Relaxed structures: amorphous SiO2/HfO2 with an oxide layer of 75% Ge and 25% Sn

Each slab has the added oxide between SiO2 below and HfO2 above. Learned potentials melted, quenched and relaxed it. DFT then relaxed only its middle, for up to 12 steps.

A slab (Ge6Hf24O112Si24Sn2), relaxed in r2SCAN:
168
Lattice="10.5 0 0 0 10.5 0 0 0 29" pbc="T T F"
O 8.393 4.509 5.041
O 8.244 7.063 5.03
O 7.973 9.884 5.115
O 0.347 5.81 5.252
O 7.394 2.097 5.383
O 5.726 4.216 5.516
O 3.001 4.612 5.545
Si 9.213 5.822 5.567
O 9.852 1.128 5.719
Si 7.237 3.66 5.819
Si 8.248 0.815 5.891
Si 8.273 8.459 5.872
O 0.649 3.451 5.962
Si 1.443 4.853 6.055
O 4.195 2.248 6.152
Si 4.308 3.884 6.239
O 9.821 8.393 6.309
Si 0.405 1.994 6.599
O 1.873 1.411 6.85
O 1.326 9.439 7.119
Si 3.43 1.327 7.239
O 9.158 5.789 7.194
O 7.431 8.527 7.287
O 3.8 10.243 7.344
O 7.784 0.582 7.445
O 7.485 3.846 7.432
O 1.698 5.361 7.586
Si 0.031 8.687 7.711
O 4.382 4.26 7.843
O 3.086 7.684 7.906
O 10.147 2.132 7.994
Si 2.68 9.255 7.966
Si 8.338 4.94 8.29
Si 7.905 9.722 8.326
Si 1.965 6.646 8.525
O 0.535 7.417 8.582
O 3.798 1.893 8.711
O 9.495 9.501 8.655
Si 4.353 3.329 9.167
O 9.504 4.309 9.231
O 7.397 5.884 9.177
Si 9.693 2.71 9.423
O 2.44 9.658 9.552
O 7.163 9.586 9.74
O 5.797 3.106 9.802
O 8.234 2.287 9.975
O 2.28 6.328 10.063
O 3.354 3.886 10.291
O 4.784 8.873 10.262
O 0.279 2.259 10.527
Si 7.041 3.016 10.815
Si 7.559 6.029 10.787
Si 6.274 8.83 10.879
Si 3.389 9.424 10.856
O 9.057 6.446 11.183
O 6.619 7.279 11.206
O 7.273 4.537 11.374
Si 2.26 6.726 11.634
O 3.648 0.288 11.725
O 2.794 8.249 11.818
Si 3.151 3.975 11.881
O 6.792 2.018 12.039
Si 0.507 2.346 12.122
O 9.722 8.817 12.138
O 3.15 5.541 12.323
O 0.82 6.678 12.349
O 6.316 9.673 12.273
O 1.805 3.248 12.354
Si 9.792 7.197 12.398
Sn 5.333 0.865 12.562
O 4.378 3.137 12.573
O 9.73 3.137 12.796
O 0.625 0.906 12.878
Sn 9.87 10.07 13.595
O 9.059 6.858 13.79
O 8.584 0.913 14.275
Ge 4.831 3.348 14.303
O 5.362 1.609 14.434
Ge 9.199 2.607 14.352
O 5.887 4.683 14.454
O 7.666 3.101 14.98
O 3.273 3.659 15.036
O 9.919 8.966 15.219
O 6.882 7.214 15.315
Ge 8.722 7.452 15.447
O 10.303 2.838 15.666
O 6.394 9.962 15.7
O 4.061 8.352 15.845
Hf 6.967 1.318 16.079
Hf 7.092 4.794 16.112
Ge 5.834 8.387 16.141
O 8.954 5.83 16.24
O 1.701 6.061 16.331
O 5.506 3.023 16.617
Hf 3.177 4.848 16.557
O 5.114 5.743 16.602
O 8.451 8.386 17.002
O 8.739 0.722 17.076
Si 3 8.513 17.101
O 1.399 8.688 17.058
O 7.875 3.281 17.419
O 0.815 0.898 17.596
Hf 9.929 2.386 17.559
Hf 10.107 9.556 17.644
O 1.84 4.04 17.882
Hf 0.477 5.817 17.903
O 5.989 7.961 17.933
O 3.537 9.836 17.949
O 6.066 0.99 17.96
O 3.44 7.28 18.155
Ge 5.141 2.603 18.298
Ge 5.287 6.068 18.322
O 7.092 5.553 18.392
O 9.844 4.294 18.552
O 4.297 4.471 18.562
O 9.899 7.317 18.628
O 3.594 2.124 18.95
Hf 7.96 7.602 18.956
Hf 2.198 0.568 19.125
O 8.435 9.527 19.247
O 8.741 2.017 19.392
Hf 7.299 0.606 19.49
Hf 8.082 3.91 19.5
Hf 4.304 8.568 19.626
O 0.412 10.006 19.57
O 6.205 2.777 19.751
Hf 2.548 4.018 19.789
O 1.476 5.846 19.794
O 5.196 6.596 19.956
O 1.393 2.406 20.137
O 5.926 9.618 20.221
O 2.85 9.65 20.338
O 7.638 6.926 20.892
O 9.306 3.934 21.267
O 9.943 7.913 21.267
O 4.236 4.35 21.476
O 4.253 0.971 21.636
O 6.867 0.969 21.585
O 9.574 1.073 21.614
O 6.764 4.415 21.595
O 4.303 7.82 21.6
Hf 0.161 9.88 21.55
O 1.482 4.443 21.819
Hf 0.812 6.439 21.802
Hf 5.743 2.697 21.972
Hf 5.849 6.23 22.002
O 1.554 0.784 22.143
Hf 0.411 2.641 22.079
O 1.575 8.388 22.349
Hf 5.65 9.909 22.314
Hf 8.425 7.652 22.673
O 6.449 8.178 22.803
Hf 8.336 4.343 22.997
O 9.728 6.076 23.009
Hf 8.204 1.03 23.15
Hf 3.03 4.446 23.121
O 9.164 9.551 23.112
Hf 3.129 1.166 23.282
Hf 3.27 7.792 23.258
O 4.377 2.767 23.512
O 7.097 2.782 23.48
O 7.298 6.018 23.499
O 4.455 6.058 23.521
O 9.572 2.7 23.631
O 2 6.201 23.563
O 1.899 2.776 23.684
O 3.831 9.747 23.707
O 6.587 0.087 23.889

A slab (Ge6Hf24O112Si24Sn2), relaxed in r2SCAN:
168
Lattice="10.5 0 0 0 10.5 0 0 0 29" pbc="T T F"
O 4.413 2.258 5.125
O 3.94 5.146 5.175
O 2.058 3.404 5.314
O 4.41 7.723 5.429
O 5.436 10.142 5.516
O 2.868 0.084 5.586
O 1.858 6.798 5.584
O 9.622 7.086 5.633
Si 3.628 3.621 5.659
O 0.536 1.276 5.822
O 7.02 7.79 5.791
Si 4.308 0.776 5.874
Si 3.434 6.524 5.911
O 0.703 9.109 6.003
Si 5.616 8.594 6.08
Si 0.883 2.815 6.243
O 10.113 3.799 6.155
O 7.891 5.193 6.264
Si 0.564 7.515 6.261
Si 1.424 10.497 6.322
Si 8.194 6.815 6.385
Si 8.693 3.921 6.928
O 8.135 2.381 6.976
O 3.928 3.719 7.248
O 4.317 1.161 7.465
O 3.536 6.479 7.521
O 5.439 8.671 7.697
O 1.507 2.741 7.759
O 1.609 0.13 7.944
O 0.491 7.145 7.857
O 6.822 0.281 7.994
O 8.406 7.182 7.965
Si 4.563 2.6 8.202
Si 7.302 1.797 8.26
O 6.127 2.892 8.3
O 8.848 4.271 8.489
Si 1.221 1.483 8.746
Si 6.03 9.64 8.847
Si 9.74 7.282 8.904
O 10.133 1.571 8.97
Si 3.567 6.461 9.132
O 9.747 8.775 9.53
O 5.154 6.51 9.572
O 4.086 2.784 9.719
O 7.788 1.783 9.802
O 2.966 5.097 9.778
O 2.66 7.618 9.848
O 7.039 8.87 9.843
O 4.864 10.15 9.856
Si 8.885 4.71 10.025
O 9.744 6.111 10.048
O 1.877 1.43 10.229
Si 9.303 1.859 10.325
O 7.364 5.022 10.439
Si 3.731 4.028 10.716
O 9.509 3.412 10.844
Si 6.023 5.843 10.787
Si 9.881 9.457 11.007
O 9.601 0.556 11.248
Si 2.201 8.17 11.315
O 0.961 9.216 11.268
O 5.001 4.755 11.435
Si 7.102 8.554 11.422
Si 4.593 10.055 11.458
Si 2.548 1.724 11.695
O 6.53 7.074 11.723
O 2.8 3.326 11.822
O 8.656 8.726 11.849
O 3.986 0.969 11.898
O 3.533 8.914 11.867
O 6.05 9.624 12.184
O 1.717 7.025 12.362
O 1.587 1.249 12.89
O 9.889 6.04 13.764
Ge 0.677 7.21 13.772
O 0.115 8.869 13.799
O 0.535 3.492 14.074
O 8.19 3.908 14.158
O 8.069 10.205 14.242
O 5.156 3.279 14.412
O 5.578 7.673 14.427
Ge 1.249 1.951 14.464
Ge 9.777 4.535 14.697
Sn 6.351 9.439 14.738
Ge 9.68 9.901 14.868
O 5.125 0.37 15.031
Ge 6.68 3.865 15.013
O 1.704 6.914 15.133
O 0.039 0.899 15.178
O 2.677 2.054 15.463
Hf 4.623 2.022 15.918
O 6.433 5.332 15.98
Sn 5.348 6.997 16.285
O 6.62 2.791 16.442
O 9.98 4.745 16.376
O 9.518 9.154 16.401
O 3.626 8.054 16.703
O 6.443 8.689 16.728
Ge 2.029 7.24 16.798
O 1.904 5.752 17.62
O 4.511 3.13 17.798
O 1.304 8.517 17.765
O 4.89 5.829 17.934
O 4.717 0.388 17.951
O 8.395 0.467 18.115
Hf 6.634 4.192 18.085
O 8.063 5.67 18.059
O 1.365 0.495 18.16
O 8.424 3.197 18.204
Hf 10.159 9.782 18.186
O 1.282 3.345 18.292
Hf 3.046 9.723 18.346
Hf 10 4.391 18.365
Hf 3.023 4.324 18.525
Hf 6.984 9.548 18.518
O 8.786 8.513 18.97
O 6.424 7.959 19.542
O 3.598 8.268 19.451
Hf 4.761 1.648 19.649
O 6.446 2.771 19.605
Hf 1.27 1.796 19.742
Hf 8.351 1.781 19.696
Hf 8.184 6.706 19.715
Hf 4.77 6.784 19.797
O 3.105 2.782 19.941
O 10.048 2.86 19.986
O 9.882 5.605 19.991
O 3.076 0.271 20.098
O 6.535 0.261 20.086
O 10.089 0.293 20.089
O 3.294 5.407 20.139
O 6.517 5.437 20.127
O 1.303 1.422 21.804
O 4.805 1.42 21.802
O 8.305 1.42 21.802
O 1.304 6.673 21.812
O 4.803 6.671 21.806
O 8.309 6.67 21.809
O 1.306 4.147 22.004
O 4.805 4.146 22.003
O 8.307 4.145 22.002
O 1.306 9.395 22.001
O 4.806 9.394 21.999
O 8.31 9.393 22.002
Hf 3.056 0.009 22.287
Hf 6.559 0.008 22.286
Hf 10.057 0.009 22.288
Hf 3.055 5.261 22.295
Hf 6.557 5.258 22.293
Hf 10.056 5.261 22.296
Hf 1.305 2.673 23.39
Hf 4.805 2.671 23.388
Hf 8.306 2.671 23.388
Hf 1.306 7.926 23.394
Hf 4.807 7.924 23.391
Hf 8.308 7.923 23.392
O 3.058 1.378 23.758
O 6.556 1.379 23.756
O 10.053 1.377 23.761
O 3.055 3.819 23.818
O 6.556 3.819 23.816
O 10.056 3.818 23.818
O 3.062 6.63 23.767
O 6.554 6.63 23.761
O 10.054 6.628 23.77
O 3.055 9.072 23.814
O 6.558 9.071 23.813
O 10.058 9.07 23.817

A slab (Ge6Hf24O112Si24Sn2), relaxed in r2SCAN:
168
Lattice="10.5 0 0 0 10.5 0 0 0 29" pbc="T T F"
O 0.461 9.756 5.074
O 0.655 1.933 5.179
O 9.621 7.134 5.269
O 3.019 0.403 5.507
O 9.746 4.379 5.573
Si 1.363 0.512 5.683
Si 9.87 8.713 5.768
O 8.379 9.39 5.757
Si 10.28 2.947 6.164
Si 9.252 5.818 6.217
O 5.738 10.232 6.187
O 7.651 5.815 6.622
O 3.642 8.702 6.625
Si 4.124 10.233 6.564
O 8.962 2.128 6.702
O 4.944 6.432 6.7
Si 7.14 9.61 6.814
O 2.16 6.698 7.163
O 0.056 8.493 7.22
O 1.25 0.537 7.3
Si 3.674 7.267 7.336
Si 6.43 6.566 7.415
O 0.745 3.134 7.48
O 6.796 8.162 7.478
O 10.139 5.967 7.573
Si 0.728 7.141 7.816
O 7.773 0.113 7.928
O 4.055 0.388 8.058
Si 8.644 1.46 8.154
Si 0.999 1.764 8.336
O 8.031 2.786 8.927
O 6.143 5.999 8.937
O 3.961 7.389 8.931
O 10.073 1.269 8.963
O 2.292 1.981 9.24
Si 3.798 1.371 9.303
O 4.935 2.54 9.307
O 0.58 7.157 9.46
Si 4.846 6.325 9.858
O 9.102 5.288 10.057
Si 8.345 3.824 10.175
O 4.333 4.828 10.346
Si 9.814 6.749 10.449
O 8.742 8.019 10.43
Si 5.358 3.537 10.534
O 6.838 4.123 10.675
O 3.84 0.675 10.78
O 8.662 0.212 11.135
O 9.161 2.911 11.231
O 5.19 7.039 11.215
O 6.513 9.233 11.415
Si 8.152 9.19 11.42
O 5.196 2.63 11.897
O 10.341 6.696 11.975
Si 9.037 1.525 12.053
Si 3.92 1.622 12.105
O 2.749 2.77 12.142
Si 5.536 8.206 12.232
O 1.931 5.362 12.435
O 10.472 1.351 12.773
O 4.121 8.747 12.771
Ge 3.183 4.294 12.91
O 8.598 8.818 12.933
O 1.669 9.81 13.04
O 7.895 1.677 13.188
Si 0.695 6.073 13.203
O 3.875 0.709 13.443
O 4.578 5.187 13.417
O 6.379 7.653 13.492
Si 3.177 9.712 13.635
Ge 0.487 0.217 13.971
O 10.321 4.928 13.971
Si 7.812 8.06 14.126
O 1.192 7.154 14.3
O 7.77 4.296 14.471
O 3.091 3.687 14.619
O 8.626 6.769 14.602
Ge 7.859 2.553 14.695
Si 9.027 5.235 14.912
O 9.775 9.982 14.898
O 1.468 1.056 15.228
O 6.266 2.082 15.216
O 2.989 9.218 15.183
Hf 4.519 5.341 15.472
O 7.565 8.902 15.508
O 9.302 2.356 15.642
Ge 2.336 2.524 15.611
O 5.327 7.026 15.963
Sn 1.923 7.515 16.108
O 2.662 5.682 16.327
O 3.639 1.615 16.381
O 5.316 10.21 16.378
O 9.389 5.11 16.471
Ge 5.432 1.434 16.573
O 1.387 3.293 16.811
O 5.308 4.247 16.817
Sn 9.234 9.391 16.752
O 0.706 8.881 16.883
Hf 6.016 8.509 16.981
Hf 2.611 10.273 17.11
Hf 10.033 2.23 17.495
O 3.215 8.32 17.536
O 8.794 0.581 17.64
O 7.918 8.279 17.902
O 0.955 0.739 18.019
O 5.881 1.915 18.149
O 0.578 6.42 18.239
Hf 2.071 4.785 18.319
Hf 9.303 5.108 18.444
O 8.481 3.157 18.502
O 7.3 5.702 18.523
O 3.746 0.193 18.56
O 3.862 5.978 18.577
Hf 5.448 4.682 18.809
O 0.329 3.835 18.861
O 3.497 3.482 18.963
O 5.619 8.337 18.994
Hf 3.747 7.633 19.627
Hf 7.372 1.893 19.748
Hf 7.358 7.335 19.734
O 9.923 8.711 19.668
Hf 4.098 1.713 19.789
Ge 0.581 7.345 19.918
O 1.923 8.661 19.87
Hf 0.512 10.43 19.854
O 5.989 3.343 20.136
O 2.025 6.125 20.24
O 9.292 6.268 20.189
O 5.827 0.702 20.346
O 9.248 0.893 20.268
O 5.7 6.238 20.324
O 2.236 0.912 20.385
O 0.491 2.126 21.925
O 3.988 2.128 21.922
O 7.49 2.129 21.923
O 0.493 7.379 21.918
O 3.991 7.378 21.92
O 7.494 7.379 21.919
O 0.488 4.851 22.119
O 3.991 4.851 22.118
O 7.489 4.851 22.117
O 0.49 10.1 22.119
O 3.99 10.101 22.115
O 7.492 10.103 22.117
Hf 2.24 0.715 22.407
Hf 5.741 0.715 22.404
Hf 9.242 0.716 22.408
Hf 2.24 5.965 22.403
Hf 5.74 5.966 22.404
Hf 9.238 5.965 22.405
Hf 0.489 3.379 23.509
Hf 3.99 3.378 23.507
Hf 7.488 3.378 23.507
Hf 0.49 8.626 23.506
Hf 3.99 8.629 23.505
Hf 7.491 8.629 23.505
O 2.24 2.083 23.879
O 5.739 2.082 23.877
O 9.241 2.084 23.88
O 2.24 4.524 23.93
O 5.74 4.525 23.931
O 9.236 4.524 23.933
O 2.24 7.333 23.874
O 5.742 7.335 23.875
O 9.241 7.334 23.876
O 2.241 9.774 23.932
O 5.74 9.775 23.929
O 9.24 9.775 23.934

A slab (Ge6Hf24O112Si24Sn2), relaxed in r2SCAN:
168
Lattice="10.5 0 0 0 10.5 0 0 0 29" pbc="T T F"
O 3.448 8.718 5.084
O 0.634 7.739 5.238
O 6.03 9.548 5.213
O 8.596 8.468 5.572
O 4.009 0.845 5.68
O 7.993 0.663 5.845
Si 2.166 7.961 5.809
Si 4.506 9.771 5.795
O 9.42 3.087 5.963
O 2.666 6.396 6.036
Si 7.485 9.611 5.986
O 3.148 3.468 6.147
O 9.349 5.873 6.055
Si 9.773 7.464 6.128
O 10.472 0.589 6.229
Si 9.185 1.55 6.523
Si 3.411 1.947 6.742
Si 2.521 4.906 6.744
Si 9.834 4.478 6.769
O 0.948 4.583 6.918
O 1.863 9.152 6.924
Si 1.078 0.036 7.285
O 2.069 1.305 7.401
O 4.611 9.432 7.392
O 7.209 9.273 7.549
O 10.144 7.732 7.705
O 4.399 2.02 8.04
O 8.902 1.745 8.123
O 3.348 5.159 8.101
O 9.188 4.302 8.257
Si 5.838 8.989 8.347
O 0.243 10.16 8.625
O 5.655 7.423 8.736
Si 10.233 8.655 9.042
Si 9.163 2.958 9.137
Si 4.334 2.064 9.69
Si 3.125 4.889 9.696
O 5.798 9.875 9.695
O 8.83 8.649 9.921
O 0.023 2.898 10.023
O 7.894 3.297 10.048
O 0.842 8.044 10.046
O 3.482 3.377 10.072
O 3.432 0.822 10.242
O 1.573 5.082 10.182
O 7.021 5.821 10.239
Si 5.626 6.647 10.162
O 4.255 5.827 10.383
O 5.721 2.126 10.557
Si 0.448 4.182 10.972
Si 7.888 4.657 10.963
O 9.493 4.956 11.239
Si 5.817 9.398 11.232
O 5.579 7.81 11.296
Si 8.624 8.716 11.548
Si 1.029 8.432 11.617
Si 3.211 0.261 11.746
O 2.202 9.52 11.735
Si 6.56 2.497 11.949
O 7.307 9.688 11.859
O 6.908 4.106 12.145
O 10.095 9.095 12.126
O 8.043 1.789 12.227
O 4.718 10.154 12.158
O 1.152 3.645 12.33
O 8.171 7.337 12.297
O 1.362 7.059 12.378
O 2.64 1.411 12.722
O 5.642 1.957 13.145
O 0.031 1.449 13.152
Si 1.393 2.318 13.265
Si 8.987 1.663 13.576
O 5.684 6.681 13.835
Ge 7.332 7.188 13.832
Sn 1.956 6.713 14.2
O 8.413 0.302 14.298
Hf 6.215 0.403 14.265
O 8.788 2.937 14.543
O 3.432 5.526 14.597
O 8.185 5.886 14.611
O 1.664 2.789 14.783
O 2.343 8.495 14.761
O 7.33 8.666 14.757
O 0.52 5.62 14.922
O 4.809 9.957 15.079
Ge 4.944 6.019 15.296
O 6.608 1.647 15.689
Ge 9.545 6.041 15.686
O 5.878 4.65 15.902
Hf 7.474 3.366 15.992
Sn 8.697 9.516 15.969
Ge 2.428 2.419 16.311
Hf 3.301 9.348 16.257
O 2.726 0.732 16.421
O 9.666 7.67 16.363
O 10.223 0.077 16.468
O 4.661 7.34 16.512
O 3.542 3.682 16.676
O 9.042 4.814 16.836
O 1.884 8.637 17.538
O 7.525 9.522 17.577
O 1.304 2.538 17.776
O 9.15 2.418 17.914
O 6.731 3.014 17.861
O 0.93 5.733 17.999
Hf 4.949 3.921 18.096
O 4.661 9.342 18.071
O 5.981 5.861 18.227
Hf 10.35 4.046 18.331
Hf 0.346 7.779 18.268
Hf 10.285 0.772 18.357
O 4.335 1.897 18.387
Ge 5.096 7.498 18.358
O 9.909 9.382 18.909
Ge 4.745 0.309 19.092
O 3.67 6.897 19.098
O 8.728 7.238 19.19
O 3.483 4.094 19.489
Hf 7.955 9.29 19.492
Hf 7.685 2.482 19.559
O 8.783 4.275 19.623
Hf 7.45 5.836 19.645
O 8.711 0.748 19.729
Hf 2.556 2.2 19.708
Hf 2.236 5.755 19.672
O 6.247 7.802 19.818
O 6.296 0.486 19.892
O 0.953 1.004 19.939
O 0.975 4.006 20.045
O 6.214 4.002 20.086
O 0.991 7.339 20.091
O 3.506 0.51 20.259
O 2.16 2.345 21.715
O 7.41 2.334 21.716
O 2.163 5.833 21.71
O 7.412 5.837 21.713
O 2.162 9.336 21.714
O 7.413 9.331 21.715
O 4.885 2.334 21.909
O 10.133 2.339 21.906
O 4.887 5.834 21.906
O 10.136 5.837 21.903
O 4.886 9.333 21.906
O 10.138 9.339 21.908
Hf 0.751 0.59 22.199
Hf 6.001 0.584 22.199
Hf 0.753 4.088 22.196
Hf 6.002 4.085 22.198
Hf 0.753 7.585 22.194
Hf 6.005 7.583 22.199
Hf 3.417 2.336 23.297
Hf 8.667 2.336 23.299
Hf 3.417 5.833 23.294
Hf 8.67 5.834 23.296
Hf 3.418 9.333 23.296
Hf 8.668 9.334 23.297
O 2.124 0.591 23.668
O 4.564 0.582 23.721
O 7.373 0.585 23.669
O 9.815 0.587 23.724
O 2.125 4.091 23.672
O 4.567 4.084 23.722
O 7.376 4.088 23.669
O 9.817 4.086 23.722
O 2.126 7.585 23.666
O 4.566 7.583 23.723
O 7.377 7.586 23.672
O 9.818 7.584 23.718

A slab (Ge6Hf24O112Si24Sn2), relaxed in r2SCAN:
168
Lattice="10.5 0 0 0 10.5 0 0 0 29" pbc="T T F"
O 0.962 0.732 5.229
O 6.463 9.793 5.176
O 8.982 10.395 5.236
O 8.366 7.775 5.413
O 3.79 0.089 5.457
O 9.45 2.54 5.477
O 7.145 3.904 5.556
Si 9.97 1.032 5.837
O 9.337 5.275 5.786
Si 7.912 9.303 5.754
O 4.889 5.607 5.859
O 4.597 8.189 5.904
Si 5.062 9.721 6.013
Si 2.286 0.317 6.093
O 4.737 3.018 6.099
Si 8.681 3.822 6.124
Si 5.747 4.28 6.291
Si 9.066 6.73 6.468
Si 4.341 6.861 6.764
O 0.046 7.358 6.798
O 1.889 9.407 6.805
O 2.49 1.681 6.967
O 2.732 6.909 7.11
Si 3.699 2.698 7.289
Si 1.471 7.931 7.362
O 7.829 9.237 7.388
O 9.979 0.842 7.452
O 5.452 10.163 7.553
O 8.748 3.639 7.744
O 8.011 6.479 7.728
O 3.157 4.156 7.83
O 6.177 4.528 7.842
O 5.326 6.929 8.074
Si 6.609 5.971 8.449
Si 6.807 9.943 8.443
O 4.516 2.015 8.508
O 0.675 4.201 8.468
O 1.18 8.137 8.905
O 7.778 0.639 8.97
Si 9.414 0.724 8.986
Si 9.752 3.642 9.007
Si 2.178 4.325 9.13
O 9.815 2.154 9.654
O 6.119 9.184 9.722
O 10.066 9.957 9.817
O 2.301 5.745 9.927
O 7.008 6.025 10.008
O 9.323 7.412 10.018
Si 4.018 2.121 10.06
O 2.619 3.021 10.057
O 9.269 4.697 10.134
Si 0.094 8.423 10.055
O 3.547 8.119 10.41
O 3.878 0.565 10.541
Si 8.563 6.083 10.523
Ge 4.649 9.468 10.705
O 5.045 3.003 10.996
Si 2.461 7.038 10.969
O 1.046 7.883 11.293
O 6.958 0.172 11.729
O 8.482 6.119 12.152
O 2.927 6.333 12.355
O 5.098 9.285 12.361
Si 5.297 3.506 12.524
O 8.48 8.965 12.565
O 6.304 4.785 12.711
Si 6.756 9.225 12.686
O 8.515 1.88 12.948
Si 7.091 1.142 12.992
O 6.504 7.552 13.043
Si 7.14 6.079 13.11
O 3.941 4.001 13.209
O 5.929 2.228 13.295
Si 2.911 5.21 13.523
O 1.508 4.401 13.685
Sn 9.176 7.792 13.918
O 0.361 1.018 14.096
O 0.232 6.702 14.066
O 6.933 10.351 14.1
Ge 9.48 2.116 14.37
O 9.52 3.844 14.515
O 7.931 6.183 14.573
Ge 0.272 5.051 14.723
O 3.147 5.921 14.943
O 3.073 0.808 15.189
Ge 1.349 0.773 15.521
O 8.544 8.583 15.635
O 8.494 1.456 15.67
O 5.498 7.028 15.917
Hf 7.594 10.287 16.229
Ge 4.367 0.816 16.341
O 5.147 2.36 16.342
O 5.508 9.983 16.27
O 0.812 2.177 16.417
O 0.408 5.325 16.411
O 1.018 9.825 16.442
O 6.69 4.66 16.472
Hf 7.213 6.602 16.531
Sn 3.797 6.405 16.687
Ge 5.631 3.675 17.386
O 4.094 4.588 17.732
O 7.22 8.418 17.72
O 2.145 6.758 17.763
O 9.253 0.367 17.899
O 3.856 0.361 17.983
O 6.751 0.581 18.142
Hf 10.404 2.411 18.12
O 9.308 4.162 18.12
O 9.86 7.591 18.22
O 4.38 7.758 18.157
Hf 0.233 9.464 18.226
Hf 0.352 5.707 18.351
Hf 5.506 9.413 18.476
O 1.299 3.744 18.724
O 7.269 6.064 18.683
O 6.373 3.337 18.936
O 1.012 0.964 19.016
Hf 8.195 7.678 19.533
O 1.748 9.123 19.463
Hf 8.077 0.463 19.62
Hf 3.014 4.277 19.648
Hf 7.997 4.306 19.579
Hf 2.953 7.479 19.624
Hf 2.808 0.526 19.691
O 9.036 2.33 19.957
O 1.634 5.906 19.974
O 6.861 9.28 20.021
O 9.432 9.431 20.05
O 3.677 2.379 20.065
O 9.329 5.897 20.136
O 4.16 9.428 20.135
O 4.188 5.86 20.177
O 2.901 0.628 21.769
O 8.154 0.634 21.755
O 2.902 4.118 21.776
O 8.154 4.13 21.755
O 2.904 7.616 21.768
O 8.156 7.628 21.752
O 5.428 7.626 21.948
O 0.179 0.63 21.964
O 5.424 0.63 21.952
O 0.179 4.128 21.967
O 5.426 4.128 21.958
O 0.182 7.63 21.959
Hf 9.563 2.38 22.247
Hf 9.565 5.88 22.243
Hf 4.311 9.376 22.246
Hf 9.566 9.38 22.244
Hf 4.307 2.378 22.254
Hf 4.309 5.876 22.253
Hf 6.895 0.63 23.337
Hf 6.898 4.13 23.34
Hf 6.897 7.629 23.335
Hf 1.647 0.626 23.355
Hf 1.645 4.125 23.36
Hf 1.646 7.625 23.353
O 2.938 2.37 23.733
O 8.185 2.384 23.712
O 2.937 5.874 23.728
O 8.186 5.884 23.707
O 2.938 9.371 23.716
O 8.185 9.38 23.704
O 0.494 2.377 23.784
O 5.746 2.38 23.774
O 0.494 5.88 23.78
O 5.747 5.883 23.774
O 0.495 9.378 23.781
O 5.746 9.38 23.767
